Relaxed structures from a DFT study of the aqueous cleavage of the Ge-Si bond of GeH(GeH3)2-SiH3 (a cluster model of SiGe) by F⁻; 3 further explicit waters

They can include metastable forms and fragments. Learned potentials proposed many of the starting structures.

The reactants' complex (1 F, 3 Ge, 16 H, 3 O and 1 Si atoms, charge -1, singlet), relaxed in B3LYP-D4 in a continuum of water:
24
pbc="F F F"
Ge 1.046 -2.141 -0.098
Ge 0.973 0.225 -0.685
Ge 1.155 1.603 1.319
Si 2.767 0.748 -2.176
F -3.08 -0.331 0.726
O -1.829 -0.954 2.904
O -2.498 -1.719 -1.381
O -2.484 2.134 0.18
H -0.029 -2.498 0.945
H 0.834 -3.025 -1.346
H 2.43 -2.477 0.497
H -0.362 0.539 -1.401
H 0.073 1.249 2.358
H 2.537 1.386 1.972
H 1.016 3.102 0.974
H 2.689 -0.068 -3.417
H 4.069 0.467 -1.515
H 2.741 2.185 -2.56
H -0.989 -0.475 2.853
H -2.303 -0.713 2.058
H -2.713 -1.183 -0.566
H -1.683 -1.322 -1.721
H -1.651 2.083 -0.31
H -2.708 1.183 0.387

The products' complex (1 F, 3 Ge, 16 H, 3 O and 1 Si atoms, charge -1, singlet), relaxed in B3LYP-D4 in a continuum of water:
24
pbc="F F F"
Ge 0.541 0.255 1.573
Ge -0.635 -1.023 -0.137
Ge 0.441 -1.39 -2.287
Si 1.343 2.658 -1.727
F 0.727 -2.694 0.483
O -3.143 1.255 1.576
O 0.422 -3.273 2.976
O -1.966 0.301 -0.651
H 0.058 -0.122 2.993
H 2.065 0.012 1.519
H 0.299 1.772 1.391
H -1.719 -2.01 0.331
H 1.975 -1.437 -2.137
H 0.101 -0.261 -3.29
H -0.012 -2.727 -2.916
H 1.777 3.773 -0.85
H -0.138 2.574 -1.721
H 1.814 2.905 -3.113
H -2.698 0.918 0.749
H 1.911 1.383 -1.229
H 0.255 -2.419 3.403
H 0.541 -3.045 2.008
H -2.412 1.54 2.145
H -1.546 1.056 -1.091

An intermediate (1 F, 3 Ge, 16 H, 3 O and 1 Si atoms, charge -1, singlet), relaxed in B3LYP-D4 in a continuum of water:
24
pbc="F F F"
Ge 0.849 -3.326 -0.896
Ge 0.505 -0.912 -0.783
Ge 1.877 0.383 0.767
Si -1.593 -1.071 2.079
F 1.271 -0.351 -2.408
O -1.541 2.244 1.582
O -1.573 2.586 -1.143
O 0.896 2.415 -2.435
H -0.506 -4.054 -0.98
H 1.693 -3.676 -2.14
H 1.596 -3.793 0.367
H -0.927 -0.417 -1.049
H 1.351 1.819 0.935
H 3.303 0.443 0.181
H 1.929 -0.308 2.141
H -0.535 -1.681 1.132
H -1.171 -1.909 3.286
H -2.722 -1.988 1.612
H -1.594 1.262 1.79
H -0.648 2.494 1.867
H -2.004 3.441 -1.286
H -1.562 2.467 -0.159
H 1.07 1.456 -2.497
H 0.036 2.477 -1.96

An intermediate (1 F, 3 Ge, 16 H, 3 O and 1 Si atoms, charge -1, singlet), relaxed in B3LYP-D4 in a continuum of water:
24
pbc="F F F"
Ge -1.554 -0.987 -1.652
Ge -0.064 -1.792 0.101
Ge 1.229 -0.39 1.623
Si 1.9 1.919 -1.532
F -1.437 -2.256 1.364
O -2.348 0.085 2.338
O -1.826 2.066 0.445
O 1.655 -1.364 -1.597
H -1.603 -2.036 -2.783
H -1.058 0.344 -2.238
H -2.975 -0.805 -1.084
H 0.461 -3.23 -0.07
H 0.898 -0.821 3.07
H 2.737 -0.59 1.381
H 0.885 1.099 1.467
H 0.633 2.518 -0.921
H 2.892 2.669 -0.643
H 1.981 2.868 -2.729
H -2.055 -0.803 2.031
H -1.824 0.253 3.136
H -0.912 2.004 0.119
H -1.924 1.336 1.097
H 2.502 -1.728 -1.294
H 1.807 -0.358 -1.632
